Relaxed structures: Im-3m Ta(110) on Pm-3m YMg(110)

8 cells of Ta(110) on 3 of YMg(110), with [001] along [1-11]; the film is strained by +0.0% and +0.0% in the plane and +0.1% along its normal. The learned potential PET-MAD placed the film on the substrate, for up to three pairs of terminations. DFT then relaxed up to 6 Å on each side of the interface, with the rest of the substrate held and the rest of the film rigid, and the same atoms of each slab alone.

The interface (Mg15Ta40Y15), relaxed in r2SCAN+rVV10:
70
Lattice="3.8025 5.3775 0 -7.6049 5.3775 0 0 0 35.84" pbc="T T F"
Mg -1.903 2.679 6.613
Mg -5.705 8.057 6.613
Mg -1.903 8.057 6.613
Y -3.804 5.367 6.773
Y -0.001 5.367 6.773
Y -3.804 10.744 6.773
Y -0.004 2.687 9.282
Y -3.807 8.065 9.282
Y -0.004 8.065 9.282
Mg -5.704 5.377 9.369
Mg -1.901 5.377 9.369
Mg 1.901 5.377 9.369
Y 0 0 11.998
Mg -1.901 2.689 11.998
Mg 1.901 2.689 11.998
Y -3.803 5.378 11.998
Y 0 5.378 11.998
Mg -1.901 8.066 11.998
Mg -5.743 5.372 14.618
Mg 1.946 5.393 14.62
Y -3.801 2.693 14.663
Y 0.029 2.724 14.67
Mg -1.9 5.382 14.707
Y -3.826 8.041 14.67
Y 0.006 0.008 17.338
Y -3.931 5.175 17.337
Y 0.134 5.593 17.336
Mg -1.573 2.821 17.495
Mg -2.222 7.944 17.498
Mg -5.696 8.073 17.489
Ta 0.014 3.999 20.025
Ta -3.77 6.754 20.031
Ta -2.82 4.044 20.103
Ta -5.664 4.096 20.061
Ta 2.871 4.062 20.085
Ta -6.626 6.691 20.085
Ta -0.937 6.714 20.104
Ta 1.909 6.661 20.06
Ta -3.777 2.688 22.337
Ta -0.942 2.695 22.312
Ta -7.581 5.377 22.347
Ta -4.719 5.383 22.336
Ta -1.876 5.377 22.349
Ta 0.965 5.372 22.336
Ta -5.68 8.067 22.322
Ta -2.811 8.06 22.313
Ta -1.876 1.344 24.642
Ta -5.679 4.032 24.642
Ta -2.827 4.032 24.642
Ta 0.025 4.032 24.642
Ta -6.629 6.721 24.642
Ta -3.778 6.721 24.642
Ta -0.926 6.721 24.642
Ta -4.728 9.41 24.642
Ta -3.777 2.687 27.006
Ta -0.925 2.687 27.006
Ta -7.58 5.376 27.006
Ta -4.728 5.376 27.006
Ta -1.876 5.376 27.006
Ta 0.976 5.376 27.006
Ta -5.678 8.065 27.006
Ta -2.826 8.065 27.006
Ta -1.876 1.341 29.213
Ta -5.678 4.03 29.213
Ta -2.826 4.03 29.213
Ta 0.026 4.03 29.213
Ta -6.629 6.719 29.213
Ta -3.777 6.719 29.213
Ta -0.925 6.719 29.213
Ta -4.728 9.408 29.213

The strained slab of Im-3m Ta(110) alone (Ta40), relaxed in r2SCAN+rVV10:
40
Lattice="3.8025 5.3775 0 -7.6049 5.3775 0 0 0 22.4" pbc="T T F"
Ta -1.867 1.341 6.652
Ta -5.67 4.031 6.652
Ta -2.818 4.03 6.652
Ta 0.034 4.031 6.652
Ta -6.62 6.719 6.652
Ta -3.769 6.719 6.652
Ta -0.917 6.719 6.652
Ta -4.719 9.408 6.652
Ta -3.768 2.686 8.883
Ta -0.916 2.686 8.883
Ta -7.571 5.375 8.883
Ta -4.719 5.375 8.883
Ta -1.867 5.375 8.883
Ta 0.985 5.375 8.883
Ta -5.669 8.063 8.883
Ta -2.818 8.063 8.883
Ta -1.867 1.341 11.201
Ta -5.669 4.03 11.201
Ta -2.818 4.03 11.201
Ta 0.034 4.03 11.201
Ta -6.62 6.719 11.201
Ta -3.768 6.719 11.201
Ta -0.916 6.719 11.201
Ta -4.719 9.408 11.201
Ta -3.768 2.685 13.566
Ta -0.916 2.685 13.566
Ta -7.57 5.374 13.566
Ta -4.718 5.374 13.566
Ta -1.866 5.374 13.566
Ta 0.985 5.374 13.566
Ta -5.669 8.062 13.566
Ta -2.817 8.062 13.566
Ta -1.866 1.339 15.772
Ta -5.669 4.027 15.772
Ta -2.817 4.027 15.772
Ta 0.035 4.027 15.772
Ta -6.619 6.716 15.772
Ta -3.768 6.716 15.772
Ta -0.916 6.716 15.772
Ta -4.718 9.405 15.772
